Relaxed structures: amorphous Ti28Si25Zr25Ge22 oxide

A learned potential made each cell by melting and quenching, and DFT then relaxed it at 0 K.

A cell of the glass, with its volume free (Ge7O64Si8Ti9Zr8), relaxed in r2SCAN+rVV10:
96
Lattice="10.742 0 0 0 10.742 0 0 0 10.742" pbc="T T T"
O 3.881 0.384 0.176
O 5.85 9.033 0.203
O 8.005 7.512 0.267
Ge 4.191 9.384 0.376
O 1.348 9.176 0.538
Si 6.119 2.238 0.648
O 7.415 3.164 0.552
O 9.857 4.555 0.603
Si 0.555 10.601 0.773
O 4.767 3.036 1.074
O 1.526 1.068 1.177
Zr 3.808 5.112 1.209
Ti 3.001 2.109 1.316
O 2.348 3.718 1.492
O 10.086 7.324 1.484
Ti 1.266 7.435 1.639
O 6.35 0.99 1.703
O 5.603 5.521 1.838
O 3.102 7.014 1.926
O 10.267 10.433 2.046
O 4.169 9.609 2.135
O 7.718 9.306 2.333
Ge 8.634 7.844 2.372
O 9.009 2.27 2.476
Zr 8.263 0.455 2.736
Zr 9.604 4.082 2.671
O 7.79 6.374 2.825
O 3.785 1.534 2.956
Ti 5.015 0.328 3.155
Si 6.215 6.083 3.221
O 0.885 6.17 3.222
O 1.496 8.729 3.163
O 0.559 3.527 3.435
O 5.43 7.454 3.638
Zr 3.67 8.251 3.629
O 3.395 4.925 3.803
O 9.69 8.149 3.836
Ti 0.348 10.134 3.88
O 6.741 0.804 4.153
Ge 1.717 4.565 4.193
O 1.293 0.847 4.304
O 8.916 4.71 4.4
O 6.03 5.114 4.484
O 9.292 10.646 4.46
O 4.393 10.041 4.566
Ti 0.574 7.311 4.728
O 2.502 7.672 5.248
O 2.36 3.193 5.363
O 5.619 2.677 5.486
O 0.43 9.139 5.464
Si 6.726 1.543 5.642
Zr 4.494 4.294 5.565
O 1.166 5.565 5.612
Si 1.738 1.685 5.654
O 7.283 8.323 5.749
Zr 9.077 9.097 5.816
Ge 8.914 5.396 5.971
O 9.831 6.959 6.032
O 8.209 2.046 6.075
O 2.953 0.855 6.312
O 4.422 6.246 6.502
O 6.12 0.38 6.597
O 0.385 1.726 6.586
Ti 4.402 10.518 6.627
O 9.975 4.164 6.765
O 7.443 5.6 6.824
Zr 6.245 7.202 6.946
Ge 3.115 7.548 6.925
O 4.543 8.657 6.894
Ge 9.605 2.431 7.068
Ti 0.891 5.195 7.543
O 9.341 10.197 7.482
O 4.157 3.8 7.551
O 2.066 8.836 7.824
O 2.222 6.485 8.065
O 4.274 0.056 8.433
O 1.667 3.899 8.491
O 10.459 5.942 8.551
O 6.802 7.902 8.7
O 9.216 2.433 8.762
Si 3.266 3.853 8.871
Ge 9.581 9.928 9.167
Ti 1.66 8.076 9.392
O 10.396 8.361 9.386
Si 4.375 1.153 9.546
O 8.219 5.156 9.501
O 3.3 2.372 9.652
O 5.868 1.685 9.861
O 3.723 4.95 9.979
O 8.03 9.926 9.959
O 10.556 0.281 10.129
Ti 8.717 3.644 10.114
O 3.392 8.275 10.085
Si 7.133 8.568 10.131
Zr 9.674 6.448 10.324
O 1.189 6.627 10.72

A cell of the glass, with its volume free (Ge7O64Si8Ti9Zr8), relaxed in r2SCAN+rVV10:
96
Lattice="10.7779 0 0 0 10.7779 0 0 0 10.7779" pbc="T T T"
O 1.925 3.147 0.092
Ti 6.902 8.828 0.164
O 9.831 2.702 0.639
Ti 0.074 4.234 0.609
O 9.544 5.434 0.681
O 1.655 5.727 0.805
O 6.375 7.173 0.841
O 8.59 8.272 0.831
O 10.722 9.68 0.838
Ti 3.275 2.136 0.88
O 5.252 1.779 1.034
Ti 5.223 5.731 0.999
O 6.087 10.238 1.032
O 2.856 0.436 1.503
Si 9.826 8.738 1.819
O 7.891 1.175 1.895
O 3.941 6.477 2.13
Ge 9.174 2.352 2.212
Ti 6.188 0.877 2.272
O 10.658 7.449 2.297
O 5.727 4.746 2.389
O 3.191 2.893 2.549
O 0.445 3.962 2.453
O 2.404 8.735 2.506
Zr 1.756 6.866 2.559
Si 2.902 10.224 2.771
O 8.292 3.683 2.944
O 9.239 9.528 3.112
O 10.232 1.482 3.323
O 4.504 10.097 3.349
Ge 1.859 3.652 3.395
O 5.935 1.917 3.73
O 2.503 5.242 3.77
O 1.991 0.16 3.936
Zr 4.702 5.624 3.866
O 5.481 7.597 3.996
Ti 9.592 0.097 4.31
Ge 8.381 4.548 4.443
O 9.945 5.333 4.496
O 7.026 5.685 4.629
Si 4.768 8.982 4.567
O 1.122 7.285 4.834
O 1.676 2.693 4.865
O 8.088 0.816 4.966
Si 2.339 1.225 5.087
Si 5.173 2.267 5.07
O 4.62 3.798 5.075
O 3.939 1.271 5.283
Ti 7.066 7.511 5.336
O 3.371 8.737 5.307
Ge 10.348 6.74 5.435
O 8.906 7.722 5.445
O 5.99 9.323 5.588
O 3.95 6.134 5.792
O 10.491 10.605 5.845
O 8.499 3.522 5.86
Ge 7.836 1.973 6.267
O 6.103 2.15 6.39
Zr 2.477 7.398 6.544
O 1.99 0.693 6.587
O 6.518 7.195 6.927
Zr 4.072 4.493 7.021
O 0.198 6.214 7.046
O 7.776 9.87 7.24
Ge 0.679 10.423 7.302
O 1.154 8.732 7.467
O 8.53 1.544 7.804
O 3.297 2.783 7.824
Zr 6.08 9.016 7.822
O 3.968 8.158 7.881
O 2.707 5.664 8.001
O 4.95 0.173 8.107
Ti 3.296 0.997 8.209
O 5.566 4.522 8.255
Si 8.443 0.015 8.365
O 8.86 5.569 8.628
Si 10.422 5.976 8.578
O 10.002 10.326 8.596
O 1.655 0.06 8.848
O 7.304 7.996 9.311
O 0.507 4.82 9.389
O 6.261 2.294 9.543
O 10.474 7.366 9.468
Ge 3.838 8.038 9.633
Si 5.791 3.831 9.698
O 7.414 10.618 9.654
Zr 0.6 9.163 9.843
O 5.171 9.157 9.894
O 3.759 1.171 9.988
Zr 2.551 4.946 9.97
Ti 5.597 0.687 10.102
O 4.112 6.406 10.196
Zr 8.18 6.319 10.337
O 2.355 8.472 10.361
O 6.751 4.84 10.54
O 4.393 3.962 10.626

A cell of the glass, with its volume free (Ge7O64Si8Ti9Zr8), relaxed in r2SCAN+rVV10:
96
Lattice="10.8714 0 0 0 10.8714 0 0 0 10.8714" pbc="T T T"
Zr 3.164 5.231 0.001
O 9.923 7.408 0.129
O 9.562 2.471 0.444
O 10.469 4.888 0.387
O 4.006 3.17 0.598
O 0.149 10.535 0.738
O 6.941 2.498 0.893
Ge 1.598 0.44 1.325
Ti 5.876 6.849 1.343
O 5.931 8.673 1.251
Ti 5.268 2.187 1.419
O 7.642 6.366 1.366
O 5.072 0.391 1.524
O 9.075 9.08 1.518
O 4.314 5.746 1.663
O 1.831 5.37 1.847
Ge 9.042 7.322 1.832
Si 0.204 5.131 1.878
O 1.48 1.95 2.248
Si 5.923 10.036 2.181
O 2.542 10.314 2.352
O 7.377 10.725 2.503
O 10.304 6.4 2.614
O 10.717 3.858 2.841
O 5.128 2.924 3.084
Ge 8.762 9.918 3.2
O 5.731 6.769 3.298
O 3.108 7.776 3.345
O 10.459 10.153 3.437
Si 0.846 2.759 3.485
Zr 3.441 5.941 3.474
O 8.25 8.137 3.521
O 5.272 9.636 3.593
Zr 3.333 9.595 4.06
O 1.95 3.75 4.318
Ge 6.977 7.21 4.431
O 0.277 1.78 4.635
Ti 4.965 2.014 4.614
O 3.53 0.913 4.686
O 7.943 5.786 4.812
O 1.676 6.237 4.999
O 1.377 9.159 5.011
O 8.694 10.743 4.981
O 6.413 1.097 5.092
O 4.305 5.531 5.248
Zr 0.002 10.793 5.314
Si 1.365 4.691 5.555
O 10.636 4.58 5.677
Ti 9.381 5.884 5.914
O 10.246 7.483 5.939
Ge 1.119 7.694 5.891
O 6.721 8.061 5.918
Si 7.718 0.753 5.957
O 4.025 8.846 5.967
O 4.416 2.912 6.124
O 8.393 2.171 6.46
O 1.715 0.257 6.563
Ti 3.136 1.422 6.597
O 2.203 4.469 6.889
Zr 4.21 4.772 7.045
Ti 5.294 8.402 7.041
O 4.476 0.49 7.231
O 10.293 10.484 7.334
O 7.567 10.812 7.346
O 8.71 5.398 7.496
O 1.886 7.838 7.46
O 5.006 6.667 7.806
Zr 8.11 3.495 7.931
O 6.256 4.458 7.949
O 2.402 1.927 8.229
Ti 8.968 0.248 8.532
Zr 1.253 0.038 8.6
O 0.026 6.526 8.625
O 5.508 9.45 8.568
Si 4.488 10.698 8.761
O 10.05 3.813 8.856
Si 1.261 7.496 8.948
Ge 6.219 5.977 8.989
O 3.024 10.073 9.003
O 3.826 4.163 9.102
O 10.599 1.294 9.165
O 7.962 1.856 9.292
O 7.651 6.872 9.304
O 0.656 8.952 9.535
O 4.691 1.169 9.69
Zr 9.394 5.816 9.678
Ti 3.293 2.473 9.817
O 8.934 9.887 9.787
O 2.336 6.799 9.933
O 7.871 4.239 10.029
Ti 0.067 2.934 10.151
O 1.744 3.696 10.383
O 5.281 6.054 10.47
O 2.012 1.124 10.606
Si 8.101 2.747 10.703
Ge 10.169 9.207 10.852

A cell of the glass, with its volume free (Ge7O64Si8Ti9Zr8), relaxed in r2SCAN+rVV10:
96
Lattice="11.0042 0 0 0 11.0042 0 0 0 11.0042" pbc="T T T"
Zr 9.636 0.891 0.051
O 7.39 4.498 0.261
O 1.694 5.168 0.336
Zr 5.903 9.786 0.406
Ti 0.082 5.744 0.467
Ge 4.506 6.932 0.86
O 1.578 9.612 0.92
Ti 7.304 2.892 1.098
O 6.115 7.584 1.196
Zr 10.734 8.87 1.159
O 10.315 2.283 1.316
O 7.896 1.045 1.365
O 5.603 2.535 1.54
O 4.967 10.861 1.666
O 7.42 9.497 1.847
O 9.984 10.679 1.895
O 10.405 4.795 2.04
O 0.468 6.968 2.106
O 3.559 6.994 2.287
O 1.535 3.251 2.371
Si 10.907 3.263 2.403
O 8.281 6.016 2.529
Ti 7.464 7.737 2.583
O 9.358 8.087 2.587
Ge 5.098 1.299 2.741
O 8.026 3.389 2.71
Ti 8.3 10.933 2.718
O 3.37 1.57 3.1
Ti 10.075 6.401 3.285
Si 2.662 2.96 3.495
O 6.178 5.304 3.486
O 6.542 0.529 3.56
O 3.619 4.323 3.576
Si 7.748 4.729 3.602
Zr 2.378 6.564 3.797
O 10.567 3.064 3.999
O 5.414 2.412 4.314
O 0.731 5.388 4.327
O 7.267 8.073 4.338
O 1.355 8.196 4.259
O 8.734 0.419 4.454
Ge 5.215 4.168 4.459
O 9.021 5.244 4.587
Ti 7.214 1.698 5.005
O 1.938 3.052 4.983
O 7.224 3.752 5.027
Si 0.543 3.89 5.035
O 9.964 7.627 5.113
O 3.353 6.554 5.481
Si 0.385 8.503 5.505
O 10.984 10.034 5.614
Ge 8.324 8.061 5.763
O 8.927 2.234 6.03
O 5.123 4.585 6.139
Zr 9.649 0.294 6.374
Zr 8.696 4.133 6.43
O 6.753 1.001 6.544
O 10.888 4.136 6.501
O 8.361 9.534 6.658
Ge 4.209 5.891 6.843
O 7.708 6.747 6.764
O 0.965 7.85 6.86
O 0.145 1.322 7.238
O 5.229 7.112 7.587
O 7.582 3.345 8.07
O 3.384 5.043 8.086
O 9.349 5.165 8.1
Si 6.756 6.961 8.13
O 8.859 0.278 8.381
O 2.488 1.136 8.436
O 9.952 8.472 8.422
Ge 10.964 4.624 8.535
Zr 7.046 1.393 8.574
Si 0.954 1.64 8.565
Ti 0.601 7.784 8.653
O 1.099 3.303 8.827
O 1.042 5.953 8.829
O 5.125 1.591 8.853
O 7.166 8.285 8.974
Ti 8.577 9.507 8.985
O 6.978 5.683 9.059
O 1.911 8.898 9.239
Si 3.688 1.335 9.506
Ti 8.149 4.37 9.617
O 0.235 1.054 9.887
Zr 2.948 4.503 9.908
O 6.92 10.715 9.964
O 8.176 2.325 10.268
O 10.103 4.586 10.268
O 3.785 10.894 10.303
O 3.348 2.637 10.402
Ge 2.713 9.534 10.633
O 9.473 9.779 10.637
O 10.85 7.436 10.679
O 4.366 5.602 10.812
O 4.15 8.496 10.971

A cell of the glass, with its volume free (Ge7O64Si8Ti9Zr8), relaxed in r2SCAN+rVV10:
96
Lattice="10.4572 0 0 0 10.4572 0 0 0 10.4572" pbc="T T T"
Si 0.495 4.081 0.025
O 1.715 0.305 0.328
Ge 4.797 5.193 0.382
O 9.221 1.058 0.545
O 10.177 8.956 0.542
O 5.054 9.134 0.505
O 2.236 8.023 0.695
O 7.627 9.469 0.719
Ti 8.142 2.689 0.844
O 1.166 2.684 0.884
Si 1.332 9.32 0.901
O 5.938 6.478 0.98
Zr 5.74 0.41 1.101
O 7.851 4.567 1.081
O 3.236 5.633 1.108
O 0.587 4.976 1.4
O 4.092 1.682 1.451
Zr 0.213 1.202 2.046
O 5.37 4.349 1.976
Ge 2.923 7.073 2.019
O 6.651 1.97 2.351
Zr 8.903 8.685 2.445
O 9.2 2.647 2.482
O 1.145 9.65 2.493
Zr 7.132 5.701 2.647
O 9.145 6.476 2.623
Ti 4.567 2.908 2.728
O 2.873 3.544 2.847
Ge 1.53 4.614 2.812
O 4.043 8.041 2.866
O 7.049 7.965 2.857
O 9.145 0.021 3.039
O 5.573 10.03 2.998
O 1.777 6.377 3.239
Si 5.546 8.353 3.515
Ti 7.805 2.397 3.751
O 0.91 1.477 3.899
O 7.197 4.041 3.891
O 5.648 6.554 4.036
O 0.445 4.279 4.185
Ti 10.118 6.385 4.2
O 10.18 8.185 4.22
O 4.638 2.213 4.5
O 3.243 10.365 4.454
Zr 1.39 9.901 4.589
Ti 5 0.148 4.912
O 6.875 1.116 4.973
O 4.08 4.621 5.032
O 8.529 5.983 5.032
O 5.517 8.848 5.086
O 9.074 2.115 5.344
Ti 0.624 2.656 5.378
Ge 5.119 5.897 5.558
O 2.375 2.82 5.735
Si 3.949 3.134 5.694
O 1.851 8.425 5.878
O 0.467 6.135 6.135
Si 8.005 1.152 6.16
O 0.836 0.587 6.265
O 8.548 10.086 6.312
O 6.466 5.34 6.52
Si 7.931 6.026 6.534
O 4.114 6.857 6.601
O 4.702 0.456 6.71
Si 0.985 7.516 6.838
O 7.694 7.601 6.898
O 0.22 3.46 7.036
O 4.681 3.122 7.112
Si 8.625 8.848 7.321
O 7.427 1.785 7.513
O 10.163 8.321 7.451
O 8.889 5.346 7.655
Ti 0.425 5.003 7.815
Ge 1.201 0.241 7.945
O 1.806 6.781 8.069
Ti 3.633 7.381 8.204
Ge 4.052 10.369 8.212
O 2.456 1.413 8.339
O 2.502 9.394 8.266
O 4.946 8.782 8.392
Zr 5.987 2.702 8.577
O 10.143 0.197 8.749
O 7.957 9.298 8.762
O 6.863 4.371 9.116
O 1.655 3.889 9.3
O 4.655 6.426 9.346
O 4.654 1 9.473
O 10.36 5.478 9.572
Ti 8.396 5.211 9.698
O 4.401 3.669 9.97
O 8.013 6.898 9.951
Zr 6.269 8.005 9.959
Ge 9.01 10.046 10.041
Zr 2.829 2.269 10.144
O 9.451 3.401 10.126
O 6.856 1.8 10.321

A cell of the glass, with its volume free (Ge8O66Si8Ti9Zr8), relaxed in r2SCAN+rVV10:
99
Lattice="10.9157 0 0 0 10.9157 0 0 0 10.9157" pbc="T T T"
O 1.505 3.323 0.085
O 1.486 6.352 0.124
O 6.395 1.519 0.3
Ge 8.92 7.972 0.32
O 8.592 6.169 0.362
Si 5.854 8.323 0.452
O 7.388 8.817 0.739
Ti 10.296 10.847 0.674
Ti 5.829 3.336 0.829
O 8.702 0.432 1.102
O 10.551 4.523 1.202
O 0.926 1.148 1.518
Ge 0.666 2.956 1.685
O 4.93 7.956 1.815
O 9.718 7.687 1.945
O 2.365 9.612 1.99
Zr 7.057 0.314 2.244
O 5.601 4.605 2.253
Zr 9.127 5.795 2.541
O 5.294 10.38 2.493
O 6.023 2.196 2.608
O 10.708 10.047 2.566
O 10.15 2.616 2.716
O 7.273 6.483 2.748
Ge 3.891 9.427 2.79
Ti 1.345 0.018 2.899
O 1.758 3.456 2.945
O 7.995 3.914 3.192
Zr 5.459 6.515 3.273
O 7.847 9.564 3.26
Ti 9.394 8.87 3.502
O 8.22 1.171 3.747
Si 8.891 2.625 3.683
Ge 6.184 3.559 3.727
O 3.189 10.868 3.936
O 10.498 4.968 3.985
O 3.61 8.043 3.987
O 0.685 1.178 4.265
O 9.33 7.107 4.285
O 4.799 4.514 4.539
Zr 0.724 3.343 4.647
O 1.366 6.861 4.883
O 6.013 7.291 4.992
O 10.001 9.717 5.062
Si 4.067 0.469 5.233
O 4.526 2.037 5.155
O 9.576 2.67 5.2
Ti 10.08 0.544 5.332
Si 2.648 7.713 5.29
O 6.901 3.222 5.358
Ti 10.6 6.337 5.389
O 5.182 10.232 5.51
Si 4.023 3.53 5.648
O 2.429 3.637 5.589
O 2.143 9.024 6.089
O 3.686 6.93 6.29
O 3.079 0.492 6.515
O 10.889 4.734 6.488
Zr 5.654 8.471 6.477
O 0.279 0.676 6.644
O 8.456 0.749 6.641
Zr 8.01 2.8 6.914
O 10.062 7.239 6.867
O 7.455 8.96 6.995
O 4.455 4.084 7.126
Si 2.759 10.001 7.233
Ti 4.252 5.824 7.662
Ge 8.25 10.297 7.736
Si 10.149 4.372 7.894
O 8.523 4.731 7.883
O 5.871 6.524 7.917
O 4.085 9.297 7.913
O 10.056 2.749 7.96
O 9.903 9.831 8.136
O 6.825 2.343 8.374
Ge 10.169 8.102 8.364
Zr 0.597 1.19 8.507
O 1.91 10.395 8.547
O 2.14 2.436 8.632
O 0.884 7.742 8.822
O 3.038 6.184 8.96
O 4.582 0.948 9.142
O 10.837 5.062 9.174
O 7.336 10.662 9.178
O 8.764 7.566 9.322
Ge 6.309 1.122 9.507
Zr 7.349 5.864 9.571
Si 2.071 7.217 9.782
Ti 3.586 10.058 9.859
Ti 3.245 2.096 9.993
O 10.535 1.007 10.161
O 2.854 8.48 10.363
O 5.972 6.982 10.493
O 6.86 4.228 10.55
Ge 0.656 4.87 10.729
O 5.164 9.621 10.668
O 2.779 0.544 10.775
O 10.132 9.196 10.798
O 4.278 3.329 10.88
